Relaxed structures from a DFT study of interstitial H in amorphous In-Ga oxide (In:Ga = 2:1)

They can include metastable forms and reference structures, such as a clean host or a free molecule. Learned potentials proposed many of the starting structures, and made any amorphous part.

A periodic cell (Ga24HIn48O108, charge +1), relaxed in r2SCAN:
181
Lattice="13.109 0 0 0 13.109 0 0 0 13.109" pbc="T T T"
In 7.73 6.394 0.025
In 3.984 10.352 0.023
In 10.415 1.118 0.087
O 6.298 0.985 0.158
O 1.786 9.937 0.295
In 0.309 11.373 0.381
O 8.832 12.636 0.445
In 4.261 1.026 0.556
O 1.026 5.032 0.645
O 8.753 2.168 0.816
O 4.243 3.174 0.79
O 7.142 4.309 0.841
O 3.544 12.222 0.787
Ga 10.638 9.171 0.919
O 1.018 2.043 1.004
O 11.426 7.479 1.048
O 10.892 4.611 1.074
In 7.05 9.754 1.112
In 12.791 3.739 1.543
In 0.559 7.156 1.525
O 11.955 10.284 1.635
In 4.752 7.33 1.696
O 4.883 9.464 1.737
In 9.065 3.982 1.796
In 2.749 4.605 1.758
O 9.176 10.002 1.78
In 7.461 0.498 1.862
Ga 5.746 3.829 1.97
O 6.492 11.681 2.012
In 10.295 11.871 1.952
O 11.222 0.634 2.132
O 2.672 6.872 2.065
O 8.918 6.102 2.152
O 0.951 12.274 2.157
O 6.761 7.737 2.299
Ga 2.754 12.398 2.448
O 4.594 5.189 2.525
In 0.167 1.037 2.61
Ga 10.787 6.473 2.591
O 3.64 0.918 2.747
O 12.623 5.759 2.753
O 6.265 2.279 2.959
O 0.761 8.581 3.035
O 1.594 3.563 3.106
O 12.05 2.826 3.32
O 8.823 0.052 3.412
Ga 7.607 6.594 3.433
O 10.447 8.255 3.392
O 9.229 3.206 3.646
In 5.455 10.791 3.588
O 6.654 4.981 3.732
In 12.495 9.93 3.72
O 3.341 11.182 3.682
Ga 9.374 9.766 3.779
In 10.354 1.525 3.94
In 2.381 7.724 3.981
O 10.712 11.079 3.954
O 7.651 10.391 4.188
In 4.894 1.225 4.409
O 10.627 5.764 4.387
O 1.022 0.952 4.477
In 12.381 4.561 4.498
Ga 4.879 5.462 4.535
Ga 1.997 2.562 4.618
In 7.49 3.264 4.648
O 4.313 7.234 4.631
O 0.521 11.372 4.869
O 5.858 12.569 4.921
O 3.461 4.298 4.979
O 7.69 7.149 5.175
Ga 2.276 10.937 5.184
In 8.009 12.36 5.244
O 1.262 6.504 5.351
In 10.482 7.52 5.449
O 5.281 9.83 5.518
O 11.506 0.967 5.595
O 2.422 9.127 5.589
O 0.877 3.656 5.726
O 12.177 8.872 5.654
O 9.437 9.326 5.718
O 3.339 1.828 5.77
O 6.024 2.386 5.841
Ga 13.103 12.982 5.758
O 8.752 1.434 5.865
Ga 2.105 5.049 6.023
In 7.343 9.213 5.989
O 11.469 4.057 6.343
O 5.409 5.336 6.344
O 8.003 4.404 6.355
O 3.027 11.871 6.548
In 4.325 8.32 6.629
Ga 7.061 6.051 6.724
In 0.842 8.146 6.723
In 11.029 10.45 6.663
O 9.578 11.978 6.666
H 12.569 5.898 6.926
In 5.101 11.602 6.914
Ga 10.147 0.584 6.986
In 4.423 3.429 6.984
O 7.146 11.182 7.005
O 0.783 0.925 7.213
In 12.613 2.598 7.186
O 9.558 6.825 7.175
O 12.267 12.018 7.187
In 9.822 4.705 7.276
O 6.405 7.882 7.365
In 7.522 2.314 7.466
O 12.654 6.637 7.547
In 2.845 0.592 7.606
O 2.883 4.809 7.652
O 2.845 7.617 7.927
O 4.927 0.331 8.002
O 0.723 9.766 7.954
O 11.187 1.395 8.322
O 4.435 10.052 8.348
O 8.544 0.61 8.387
O 10.691 9.325 8.43
O 5.886 3.114 8.538
O 8.87 3.413 8.715
O 0.32 3.835 8.659
O 7.116 5.806 8.718
O 3.156 2.339 8.776
Ga 10.321 7.501 8.751
In 8.02 11.715 8.828
Ga 2.98 6.096 8.96
In 2.468 10.275 8.996
In 12.928 12.986 8.954
O 10.621 5.484 9.11
Ga 6.986 7.728 9.184
O 2.026 12.376 9.263
In 12.707 5.61 9.449
O 7.437 9.684 9.486
Ga 1.594 2.877 9.553
In 12.495 9.54 9.564
Ga 6.028 4.563 9.766
In 5.374 1.175 9.905
In 9.557 1.806 9.883
O 8.801 7.501 9.912
O 11.841 7.582 10.015
O 0.503 1.477 10.1
O 4.413 5.54 10.078
O 1.552 6.087 10.138
O 12.051 11.482 10.122
O 6.312 12.235 10.088
In 8.917 5.186 10.247
In 5.487 10.204 10.316
O 5.62 8.004 10.407
O 1.241 9.46 10.515
O 9.053 11.4 10.835
O 7.615 1.327 10.892
O 5.495 3.034 11.055
In 8.789 9.279 11.14
O 3.607 10.974 11.053
Ga 2.643 12.586 11.055
O 10.65 0.671 11.16
O 7.152 4.942 11.273
Ga 10.778 11.948 11.328
O 9.547 3.392 11.407
O 1.782 3.488 11.355
O 3.798 0.892 11.469
O 12.373 5.199 11.567
Ga 4.585 6.905 11.592
In 3.798 3.753 11.836
Ga 1.332 5.498 11.948
In 11.477 7.172 12.037
Ga 1.793 8.708 12.041
In 7.322 12.535 11.982
In 0.533 1.672 12.147
O 10.717 9.235 12.141
O 1.164 12.754 12.129
O 9.697 5.956 12.155
O 3.593 8.369 12.198
In 7.372 2.873 12.278
Ga 10.915 4.24 12.329
O 6.195 10.663 12.402
O 3.213 5.636 12.455
O 0.628 7.343 12.519
O 11.873 2.633 12.831
O 8.063 8.445 12.882
O 11.47 12.159 13.034
O 5.657 6.63 13.065

A periodic cell (Ga24HIn48O108, charge +1), relaxed in HSE06:
181
Lattice="13.109 0 0 0 13.109 0 0 0 13.109" pbc="T T T"
In 10.391 1.038 0.04
In 3.99 10.365 0.041
O 6.279 1.034 0.158
In 7.725 6.607 0.284
O 1.793 9.951 0.31
In 0.276 11.341 0.418
In 4.248 1.047 0.54
O 8.783 12.605 0.475
O 1.087 5.008 0.657
O 8.793 2.167 0.759
O 4.259 3.198 0.781
O 7.189 4.32 0.847
O 3.572 12.23 0.79
O 10.977 4.537 0.922
Ga 10.663 9.194 0.925
In 7.073 10.014 1.039
O 1.087 2.038 1.051
O 11.429 7.491 1.095
In 0.571 7.11 1.541
In 12.849 3.736 1.58
In 4.752 7.324 1.569
In 9.154 3.986 1.691
O 5.016 9.454 1.718
O 11.969 10.283 1.668
In 2.788 4.569 1.791
O 9.188 9.99 1.809
In 7.472 0.57 1.852
Ga 5.812 3.854 1.994
In 10.269 11.872 1.974
O 11.227 0.613 2.119
O 2.699 6.88 2.066
O 6.474 11.773 2.059
O 0.973 12.286 2.138
O 6.807 7.454 2.152
O 9.038 6.053 2.266
Ga 2.769 12.406 2.434
O 4.62 5.199 2.508
In 0.156 1.013 2.595
O 3.653 0.919 2.744
Ga 10.836 6.545 2.704
O 12.602 5.714 2.752
O 6.292 2.266 2.947
O 1.602 3.587 3.131
O 0.729 8.525 3.061
O 12.06 2.822 3.318
O 8.816 0.072 3.408
Ga 7.635 6.505 3.464
O 10.495 8.29 3.467
O 9.245 3.194 3.558
In 5.453 10.809 3.596
O 3.339 11.156 3.643
O 6.654 4.92 3.746
In 12.477 9.9 3.748
Ga 9.379 9.778 3.807
In 10.36 1.52 3.905
O 10.71 11.083 3.946
In 2.389 7.72 3.977
O 7.646 10.391 4.187
In 4.911 1.236 4.386
O 0.989 0.953 4.469
In 12.348 4.526 4.535
Ga 4.89 5.501 4.504
O 10.717 5.83 4.49
Ga 1.956 2.549 4.62
O 4.316 7.264 4.623
In 7.563 3.24 4.652
O 0.505 11.376 4.844
O 5.855 12.58 4.913
O 3.476 4.346 4.965
Ga 2.259 10.932 5.143
O 7.668 7.17 5.158
In 7.998 12.378 5.23
O 1.291 6.513 5.367
In 10.505 7.564 5.536
O 5.277 9.845 5.513
O 11.478 0.961 5.572
O 2.41 9.132 5.575
O 3.339 1.867 5.737
O 0.862 3.665 5.732
O 12.178 8.903 5.702
O 9.423 9.346 5.748
Ga 13.064 12.979 5.75
O 6.045 2.394 5.805
O 8.723 1.464 5.859
Ga 2.109 5.044 6.023
In 7.336 9.252 5.998
O 8.018 4.434 6.332
O 5.421 5.386 6.314
O 11.45 4.051 6.4
O 3.018 11.899 6.468
In 4.326 8.315 6.604
O 9.584 12.007 6.599
Ga 7.078 6.075 6.713
In 0.853 8.134 6.72
In 11.009 10.469 6.714
In 4.475 3.485 6.862
In 5.072 11.598 6.887
Ga 10.123 0.607 6.967
H 12.544 5.888 6.95
O 7.13 11.224 7.007
O 0.754 0.934 7.204
In 12.607 2.612 7.232
O 9.552 6.824 7.203
O 12.282 12.007 7.193
In 9.795 4.706 7.337
O 6.4 7.931 7.347
In 2.797 0.591 7.525
In 7.506 2.298 7.484
O 2.889 4.728 7.646
O 12.665 6.624 7.562
O 4.858 0.322 7.926
O 2.875 7.549 7.878
O 0.734 9.701 7.996
O 11.189 1.381 8.304
O 4.401 10.087 8.338
O 8.55 0.617 8.381
O 10.732 9.291 8.439
O 5.828 3.118 8.47
O 8.846 3.387 8.693
O 0.313 3.812 8.72
O 7.092 5.858 8.686
Ga 10.295 7.497 8.789
O 3.131 2.216 8.862
Ga 2.99 6.044 8.935
In 7.93 11.786 8.856
In 2.454 10.245 9.018
In 12.921 12.968 8.967
O 10.586 5.513 9.162
Ga 6.942 7.769 9.168
O 1.996 12.334 9.252
In 12.7 5.619 9.459
O 7.382 9.75 9.504
Ga 1.584 2.838 9.61
In 12.514 9.481 9.603
Ga 6.049 4.55 9.658
In 5.004 1.206 9.815
In 9.605 1.828 9.879
O 8.749 7.561 9.902
O 4.44 5.52 10.045
O 0.503 1.436 10.144
O 1.558 6.056 10.115
O 11.806 7.559 10.09
O 12.06 11.431 10.109
O 6.236 12.368 10.074
In 5.462 10.283 10.302
In 8.933 5.258 10.394
O 5.549 8.063 10.355
O 1.267 9.382 10.534
O 9.039 11.412 10.812
O 7.868 1.338 11.033
O 5.413 2.889 11.027
O 10.713 0.649 11.122
O 7.135 4.714 11.145
In 8.771 9.311 11.135
O 3.568 10.927 11.054
Ga 2.566 12.506 11.06
O 9.741 3.477 11.304
Ga 10.777 11.931 11.29
O 1.823 3.475 11.384
O 3.658 0.83 11.508
Ga 4.599 6.935 11.543
O 12.404 5.203 11.571
In 3.845 3.825 11.834
In 7.296 12.637 11.944
Ga 1.356 5.519 11.95
In 11.382 7.104 12.105
Ga 1.813 8.692 12.093
O 1.103 12.675 12.141
In 0.656 1.614 12.194
O 10.677 9.191 12.167
In 7.3 2.864 12.27
Ga 11.153 4.012 12.264
O 9.483 6.151 12.258
O 3.621 8.361 12.311
O 3.226 5.688 12.395
O 6.125 10.821 12.375
O 0.643 7.323 12.554
O 11.968 2.454 12.855
O 7.925 8.632 12.868
O 5.682 6.57 12.972
O 11.408 12.08 13.03

A periodic cell (Ga24In48O108), relaxed in r2SCAN:
180
Lattice="13.109 0 0 0 13.109 0 0 0 13.109" pbc="T T T"
In 4.001 10.35 0.037
In 10.421 1.03 0.089
O 6.289 1.002 0.151
In 7.69 6.527 0.183
O 1.792 9.94 0.337
In 0.285 11.352 0.389
In 4.25 1.043 0.547
O 8.791 12.577 0.471
O 8.772 2.152 0.747
O 1.02 5.01 0.653
O 4.246 3.197 0.791
O 3.568 12.218 0.791
O 7.18 4.328 0.869
O 10.973 4.524 0.887
Ga 10.666 9.177 0.937
O 1.092 2.035 1.041
O 11.409 7.47 1.123
In 7.082 9.895 1.064
In 12.813 3.722 1.592
In 0.528 7.095 1.561
In 4.723 7.296 1.606
In 9.16 3.988 1.686
O 4.985 9.422 1.739
O 11.947 10.307 1.675
In 2.745 4.575 1.778
O 9.187 9.924 1.85
In 7.451 0.533 1.858
Ga 5.791 3.86 2.014
In 10.233 11.849 2.031
O 11.217 0.595 2.139
O 2.655 6.858 2.087
O 6.819 7.462 2.108
O 6.487 11.709 2.053
O 0.964 12.272 2.138
O 9.051 6.042 2.309
Ga 2.763 12.38 2.443
O 4.581 5.192 2.534
In 0.16 1.011 2.61
O 3.637 0.904 2.749
O 12.558 5.698 2.8
Ga 10.82 6.549 2.791
O 6.266 2.245 2.943
O 1.564 3.587 3.139
O 0.724 8.535 3.059
O 12.04 2.801 3.329
O 8.813 0.032 3.401
Ga 7.612 6.5 3.448
O 9.219 3.176 3.546
O 10.594 8.273 3.544
In 5.457 10.771 3.606
O 6.626 4.903 3.726
In 12.489 9.932 3.744
O 3.334 11.127 3.651
Ga 9.412 9.696 3.876
In 10.351 1.523 3.956
In 2.354 7.716 4.016
O 10.683 11.074 4.01
O 7.676 10.346 4.212
In 4.885 1.213 4.41
O 0.996 0.969 4.486
Ga 1.963 2.572 4.643
In 7.523 3.215 4.628
In 12.317 4.503 4.597
Ga 4.86 5.462 4.554
O 10.685 5.803 4.595
O 4.284 7.228 4.663
O 0.541 11.397 4.827
O 5.856 12.557 4.915
O 3.418 4.315 4.993
O 7.537 7.142 5.141
Ga 2.274 10.913 5.176
In 8.008 12.335 5.244
O 1.236 6.521 5.407
O 5.271 9.82 5.517
O 11.458 0.823 5.565
O 2.387 9.118 5.631
In 10.725 7.519 5.708
O 12.239 9.016 5.694
O 8.732 1.394 5.826
O 3.324 1.839 5.766
O 6.018 2.376 5.823
O 0.828 3.66 5.771
O 9.456 9.255 5.794
Ga 13.095 12.96 5.76
Ga 2.063 5.056 6.048
In 7.345 9.178 6.013
O 11.213 3.653 6.215
O 7.998 4.379 6.327
O 5.41 5.312 6.349
O 3.036 11.91 6.482
In 4.303 8.323 6.64
Ga 7.076 6.039 6.731
In 11.015 10.464 6.739
In 0.771 8.109 6.808
O 9.542 11.955 6.757
In 5.085 11.597 6.907
Ga 10.126 0.581 6.984
In 4.408 3.427 6.969
O 7.125 11.169 6.99
O 0.766 0.923 7.212
In 12.584 2.577 7.248
O 9.394 6.797 7.188
O 12.31 11.987 7.208
In 9.836 4.705 7.254
In 7.519 2.336 7.449
O 6.37 7.879 7.373
O 12.268 6.902 7.515
In 2.821 0.583 7.601
O 2.865 4.805 7.662
O 4.893 0.322 7.995
O 2.84 7.625 7.97
O 0.72 9.755 8.026
O 11.182 1.33 8.342
O 4.421 10.06 8.338
O 8.513 0.63 8.369
O 5.857 3.082 8.526
O 10.65 9.334 8.5
O 8.856 3.415 8.691
O 0.276 3.862 8.667
O 7.07 5.801 8.716
Ga 10.363 7.46 8.701
O 3.12 2.338 8.761
In 8.044 11.707 8.791
Ga 2.982 6.088 8.968
In 2.466 10.205 9.048
In 12.945 12.95 8.97
O 10.601 5.464 9.106
Ga 6.97 7.719 9.178
In 12.697 5.735 9.282
O 2.027 12.337 9.255
O 7.425 9.68 9.472
Ga 1.568 2.897 9.55
In 12.486 9.479 9.623
Ga 6.031 4.525 9.735
In 5.33 1.169 9.887
In 9.542 1.819 9.864
O 8.789 7.491 9.875
O 0.51 1.47 10.101
O 4.409 5.515 10.078
O 1.518 6.087 10.1
O 11.775 7.567 10.127
O 12.072 11.446 10.144
O 6.324 12.253 10.052
In 8.928 5.235 10.315
In 5.504 10.229 10.298
O 5.571 8.022 10.379
O 1.243 9.394 10.574
O 9.044 11.378 10.812
O 7.619 1.352 10.893
O 3.595 10.913 11.039
Ga 2.647 12.529 11.041
O 10.572 0.632 11.149
O 5.424 2.98 11.055
In 8.835 9.247 11.09
O 7.145 4.799 11.217
O 9.653 3.425 11.337
Ga 10.768 11.921 11.307
O 1.788 3.484 11.355
O 3.776 0.832 11.469
O 12.388 5.175 11.495
Ga 4.563 6.918 11.554
In 3.802 3.83 11.842
Ga 1.267 5.496 11.922
In 7.329 12.572 11.945
In 11.388 7.072 12.119
Ga 1.785 8.673 12.12
O 1.171 12.696 12.121
In 0.669 1.629 12.165
Ga 11.124 4.011 12.216
O 9.509 6.082 12.233
O 10.709 9.207 12.179
In 7.327 2.882 12.278
O 3.6 8.351 12.306
O 3.144 5.689 12.41
O 6.131 10.76 12.397
O 0.595 7.317 12.558
O 11.964 2.451 12.812
O 7.949 8.565 12.824
O 5.619 6.516 12.992
O 11.444 12.115 13.022

A periodic cell (Ga24HIn48O108, charge -1), relaxed in r2SCAN:
181
Lattice="13.109 0 0 0 13.109 0 0 0 13.109" pbc="T T T"
In 7.741 6.364 0.006
O 6.3 0.927 0.15
In 10.388 1.159 0.079
O 5.685 6.762 0.087
O 1.59 9.801 0.193
In 3.68 10.221 0.157
In 0.265 11.371 0.406
In 4.26 0.877 0.543
O 8.904 12.691 0.516
O 0.907 5.092 0.638
O 4.229 3.013 0.704
O 8.741 2.199 0.842
O 7.088 4.275 0.812
Ga 10.471 9.144 0.906
O 3.42 12.146 0.877
O 0.931 2.009 0.994
O 11.369 7.498 1
In 7.053 9.735 1.144
O 10.844 4.691 1.153
In 0.507 7.205 1.412
In 12.776 3.754 1.587
In 2.751 4.631 1.56
O 11.868 10.261 1.616
O 4.864 9.455 1.665
Ga 5.661 3.68 1.844
In 8.999 3.995 1.821
O 9.129 10.124 1.822
In 7.464 0.489 1.882
O 2.635 6.85 1.941
In 4.766 7.313 1.919
O 6.442 11.678 1.993
In 10.345 11.911 1.977
O 8.819 6.109 2.12
O 11.214 0.693 2.177
O 0.898 12.241 2.206
O 4.606 5.075 2.433
Ga 10.766 6.415 2.507
O 6.725 7.923 2.529
In 0.162 1.065 2.644
Ga 2.696 12.413 2.564
O 12.633 5.842 2.743
O 3.674 0.879 2.752
O 6.276 2.265 2.953
O 0.757 8.567 2.98
O 1.667 3.647 3.075
O 10.296 8.243 3.313
O 12.079 2.908 3.39
O 8.813 0.098 3.461
Ga 7.609 6.644 3.468
In 5.456 10.781 3.606
O 9.188 3.234 3.669
In 12.47 9.886 3.664
O 3.335 11.136 3.725
O 6.657 5.052 3.802
Ga 9.333 9.816 3.763
In 2.188 7.389 3.926
In 10.373 1.606 3.984
O 10.731 11.078 3.99
O 4.259 7.12 4.238
O 7.623 10.46 4.222
O 10.61 5.741 4.328
In 4.899 1.257 4.427
O 1.06 0.98 4.471
In 12.489 4.701 4.541
Ga 4.856 5.339 4.459
Ga 2.124 2.692 4.613
In 7.457 3.308 4.67
O 3.805 3.912 4.929
O 0.547 11.277 4.855
O 5.811 12.543 4.929
O 7.843 7.194 5.206
Ga 2.265 10.688 5.173
O 1.109 6.234 5.281
In 7.981 12.425 5.273
In 10.298 7.493 5.352
O 2.386 8.856 5.492
O 5.256 9.671 5.53
O 11.524 0.912 5.591
O 12.081 8.785 5.56
O 9.425 9.377 5.697
Ga 0.026 12.925 5.708
O 3.3 1.633 5.764
O 0.912 3.581 5.795
O 8.781 1.492 5.897
O 6.057 2.374 5.884
In 7.361 9.273 6.026
O 11.423 3.909 6.258
O 5.331 5.835 6.277
O 7.971 4.469 6.393
In 4.427 7.877 6.386
In 0.689 8.042 6.568
In 11.021 10.471 6.578
O 2.971 11.528 6.645
O 9.564 12.012 6.707
Ga 7.109 6.135 6.767
Ga 1.313 5.069 6.857
In 5.101 11.466 6.926
Ga 10.139 0.616 6.993
In 4.256 3.334 6.962
O 7.157 11.227 6.996
In 12.637 2.508 7.133
O 0.797 0.822 7.177
O 9.623 6.835 7.195
O 12.303 11.962 7.164
In 9.88 4.713 7.251
O 6.548 7.951 7.433
In 2.829 0.387 7.504
In 7.512 2.381 7.513
O 2.971 4.961 7.63
O 0.136 6.333 7.595
O 0.723 9.679 7.782
O 4.932 0.243 7.899
O 3.091 7.751 8.015
O 11.233 1.377 8.319
O 10.751 9.347 8.342
O 8.559 0.695 8.42
O 5.81 3.264 8.455
O 0.519 3.847 8.519
O 3.172 2.139 8.592
O 4.577 10.207 8.565
O 8.918 3.44 8.716
In 2.546 10.084 8.693
O 7.165 5.855 8.763
Ga 10.304 7.579 8.774
In 8.031 11.807 8.833
In 13.011 12.952 8.935
Ga 3.074 6.191 9.032
O 10.664 5.513 9.09
Ga 7.045 7.83 9.246
O 2.084 12.225 9.255
In 12.558 9.567 9.443
In 12.743 5.615 9.463
O 7.497 9.82 9.488
Ga 1.762 2.915 9.6
In 5.123 1.168 9.783
Ga 6.013 4.618 9.777
In 9.705 1.85 9.906
O 0.633 1.467 10.026
H 3.204 3.87 9.969
O 8.835 7.602 9.97
O 11.875 7.629 9.954
O 4.573 5.815 10.111
O 12.151 11.471 10.125
O 6.319 12.424 10.142
In 8.926 5.221 10.216
O 1.617 6.09 10.193
O 1.347 9.469 10.341
In 5.552 10.334 10.429
O 5.862 8.141 10.636
O 9.169 11.536 10.777
O 5.583 2.938 10.985
O 8.035 1.309 11.105
Ga 2.599 12.506 11.053
O 10.955 0.765 11.158
O 7.156 4.964 11.293
In 8.638 9.442 11.293
Ga 10.883 12.011 11.305
O 3.669 0.94 11.448
O 9.601 3.472 11.376
O 3.774 11.075 11.351
O 1.509 3.419 11.52
O 12.33 5.232 11.531
In 3.712 3.525 11.744
Ga 4.706 6.969 11.653
Ga 1.319 5.371 11.943
Ga 1.727 8.613 11.857
In 11.431 7.258 11.971
In 7.473 12.603 11.977
In 0.384 1.644 12.104
O 9.703 5.979 12.138
O 3.513 8.303 12.122
O 10.664 9.313 12.13
O 1.116 12.724 12.119
In 7.397 2.879 12.251
O 6.834 10.574 12.262
Ga 10.9 4.328 12.371
O 0.549 7.331 12.417
O 3.223 5.407 12.529
O 11.808 2.715 12.912
O 8.298 8.377 13.106
O 11.48 12.207 13.054

A periodic cell (Ga24HIn48O108, charge -1), relaxed in HSE06:
181
Lattice="13.109 0 0 0 13.109 0 0 0 13.109" pbc="T T T"
In 7.728 6.347 0.011
In 10.375 1.15 0.067
O 5.662 6.708 0.054
In 3.685 10.208 0.117
O 6.33 0.878 0.163
O 1.606 9.824 0.163
In 0.292 11.387 0.401
In 4.302 0.847 0.532
O 8.93 12.684 0.537
O 4.258 2.959 0.686
O 0.848 5.073 0.662
O 8.746 2.195 0.839
O 7.09 4.261 0.811
O 3.454 12.13 0.845
Ga 10.527 9.149 0.937
O 0.874 2.006 0.978
O 11.356 7.479 1.029
O 10.814 4.663 1.136
In 7.037 9.719 1.127
In 0.48 7.144 1.445
In 12.727 3.727 1.576
In 2.726 4.61 1.563
O 4.869 9.416 1.588
O 11.902 10.273 1.627
Ga 5.649 3.66 1.829
In 8.989 3.979 1.83
O 9.144 10.1 1.805
In 7.478 0.461 1.887
In 4.747 7.288 1.881
O 2.616 6.827 1.958
O 6.459 11.639 2.01
In 10.37 11.895 1.957
O 8.811 6.088 2.142
O 11.228 0.672 2.173
O 0.941 12.259 2.183
O 4.593 5.048 2.43
Ga 10.736 6.417 2.541
O 6.698 7.887 2.503
Ga 2.739 12.384 2.532
In 0.179 1.06 2.638
O 3.724 0.831 2.741
O 12.584 5.804 2.769
O 6.272 2.271 2.961
O 0.724 8.534 2.985
O 1.687 3.595 3.061
O 10.274 8.239 3.33
O 12.056 2.901 3.382
O 8.799 0.102 3.475
Ga 7.59 6.647 3.474
In 5.478 10.8 3.633
O 9.166 3.205 3.67
In 12.489 9.9 3.676
O 3.357 11.104 3.699
O 6.637 5.064 3.827
Ga 9.335 9.828 3.758
In 2.195 7.417 3.927
In 10.367 1.585 3.956
O 10.735 11.076 3.963
O 4.247 7.133 4.226
O 7.635 10.477 4.237
In 4.904 1.263 4.426
O 10.592 5.758 4.367
O 1.023 1.007 4.477
Ga 4.839 5.358 4.463
Ga 2.107 2.711 4.632
In 12.427 4.668 4.551
In 7.443 3.327 4.673
O 0.567 11.295 4.833
O 5.819 12.56 4.936
O 3.769 3.967 4.984
O 7.848 7.218 5.201
Ga 2.285 10.709 5.165
O 1.121 6.281 5.29
In 7.98 12.446 5.292
In 10.284 7.519 5.362
O 2.383 8.878 5.495
O 5.267 9.683 5.54
O 11.487 0.896 5.574
O 12.072 8.813 5.559
O 3.3 1.649 5.743
O 9.425 9.402 5.704
Ga 0.01 12.942 5.694
O 0.887 3.619 5.797
O 8.742 1.477 5.915
O 6.046 2.397 5.883
In 7.367 9.303 6.031
O 11.407 3.899 6.283
O 5.333 5.9 6.269
O 7.969 4.49 6.391
In 4.431 7.896 6.381
In 0.671 8.067 6.549
In 11.009 10.483 6.597
O 3.002 11.587 6.599
Ga 1.33 5.114 6.832
Ga 7.108 6.161 6.76
O 9.556 12.023 6.754
In 5.1 11.497 6.938
Ga 10.125 0.64 6.985
In 4.233 3.341 6.977
O 7.148 11.258 7.001
O 12.319 11.953 7.14
O 0.78 0.834 7.167
In 12.638 2.528 7.168
O 9.645 6.842 7.197
In 9.872 4.73 7.254
O 6.584 7.981 7.429
In 2.816 0.406 7.495
In 7.502 2.41 7.514
O 0.18 6.366 7.62
O 2.957 4.976 7.659
O 0.762 9.665 7.801
O 4.903 0.264 7.931
O 3.154 7.767 8.05
O 11.22 1.384 8.306
O 10.802 9.323 8.328
O 8.535 0.726 8.44
O 5.801 3.302 8.446
O 0.492 3.854 8.543
O 3.12 2.171 8.556
O 4.576 10.253 8.568
O 8.918 3.452 8.705
In 2.565 10.052 8.735
O 7.163 5.881 8.764
Ga 10.321 7.575 8.783
In 8.056 11.83 8.825
In 13.027 12.924 8.91
O 10.666 5.532 9.091
Ga 3.067 6.203 9.056
Ga 7.081 7.864 9.226
O 2.083 12.211 9.242
In 12.584 9.549 9.442
In 12.752 5.633 9.47
O 7.526 9.855 9.484
Ga 1.726 2.897 9.598
In 5.136 1.15 9.806
Ga 6.013 4.637 9.774
In 9.71 1.858 9.899
O 0.611 1.435 10.011
H 3.265 3.825 9.996
O 8.847 7.625 9.962
O 11.876 7.634 9.982
O 4.573 5.833 10.145
O 12.158 11.455 10.102
O 6.356 12.451 10.142
In 8.929 5.234 10.212
O 1.619 6.07 10.229
O 1.354 9.427 10.352
In 5.587 10.389 10.406
O 5.888 8.201 10.599
O 9.194 11.53 10.778
O 5.612 2.903 10.985
Ga 2.603 12.497 11.038
O 10.955 0.765 11.153
O 8.104 1.298 11.163
O 9.6 3.487 11.345
O 7.165 4.95 11.277
In 8.635 9.448 11.305
O 3.784 11.062 11.321
Ga 10.905 12.018 11.287
O 3.692 0.91 11.432
O 1.486 3.381 11.488
O 12.319 5.23 11.529
Ga 4.781 7.054 11.6
In 3.724 3.498 11.745
Ga 1.711 8.578 11.878
Ga 1.298 5.31 11.965
In 11.424 7.244 11.993
In 7.513 12.599 11.98
In 0.358 1.631 12.086
O 9.688 5.981 12.136
O 3.502 8.27 12.11
O 1.131 12.732 12.112
In 7.415 2.879 12.243
O 10.635 9.271 12.168
O 6.849 10.602 12.251
Ga 10.888 4.321 12.361
O 0.522 7.33 12.462
O 3.147 5.287 12.606
O 11.784 2.7 12.887
O 11.503 12.188 13.034
O 8.189 8.358 13.058
